Relaxed crystal structures

MgCr2V2S8 (Imm2), relaxed in r2SCAN:
{"group": "Imm2", "cell": {"a": 6.99, "b": 7.181, "c": 9.73}, "sites": [["Mg", "2a", 0, 0, 0], ["Cr", "4d", 0, 0.2494, 0.3732], ["V", "4c", 0.2269, 0, 0.5909], ["S", "4c", 0.2411, 0, 0.3648], ["S", "4c", 0.2766, 0, 0.8553], ["S", "4d", 0, 0.2352, 0.619], ["S", "4d", 0, 0.2815, 0.1274]]}

MgCr2Nb2S8 (Imm2), relaxed in r2SCAN:
{"group": "Imm2", "cell": {"a": 7.061, "b": 7.292, "c": 9.933}, "sites": [["Mg", "2a", 0, 0, 0], ["Cr", "4d", 0, 0.2508, 0.3635], ["Nb", "4c", 0.208, 0, 0.5906], ["S", "4c", 0.2354, 0, 0.3558], ["S", "4c", 0.2747, 0, 0.8535], ["S", "4d", 0, 0.2591, 0.6099], ["S", "4d", 0, 0.2795, 0.1234]]}

MgV2Mo2S8 (Imm2), relaxed in r2SCAN:
{"group": "Imm2", "cell": {"a": 7.2, "b": 6.891, "c": 9.805}, "sites": [["Mg", "2a", 0, 0, 0], ["Mo", "4d", 0, 0.202, 0.4071], ["V", "4c", 0.2368, 0, 0.6234], ["S", "4c", 0.2594, 0, 0.3818], ["S", "4c", 0.2833, 0, 0.8744], ["S", "4d", 0, 0.2455, 0.6381], ["S", "4d", 0, 0.2713, 0.1484]]}

MgCr2V2Se8 (Imm2), relaxed in r2SCAN:
{"group": "Imm2", "cell": {"a": 7.277, "b": 7.494, "c": 10.395}, "sites": [["Mg", "2a", 0, 0, 0], ["Cr", "4d", 0, 0.2428, 0.3701], ["V", "4c", 0.2151, 0, 0.6016], ["Se", "4c", 0.2434, 0, 0.3693], ["Se", "4c", 0.2724, 0, 0.8527], ["Se", "4d", 0, 0.2486, 0.6159], ["Se", "4d", 0, 0.2815, 0.1277]]}

MgCo2Mn2O8 (Imm2), relaxed in r2SCAN:
{"group": "Imm2", "cell": {"a": 5.73, "b": 5.731, "c": 8.005}, "sites": [["Mg", "2a", 0, 0, 0], ["Co", "4c", 0.247, 0, 0.3787], ["Mn", "4d", 0, 0.2445, 0.6229], ["O", "4c", 0.2189, 0, 0.6151], ["O", "4c", 0.2781, 0, 0.1375], ["O", "4d", 0, 0.2183, 0.3919], ["O", "4d", 0, 0.2786, 0.863]]}
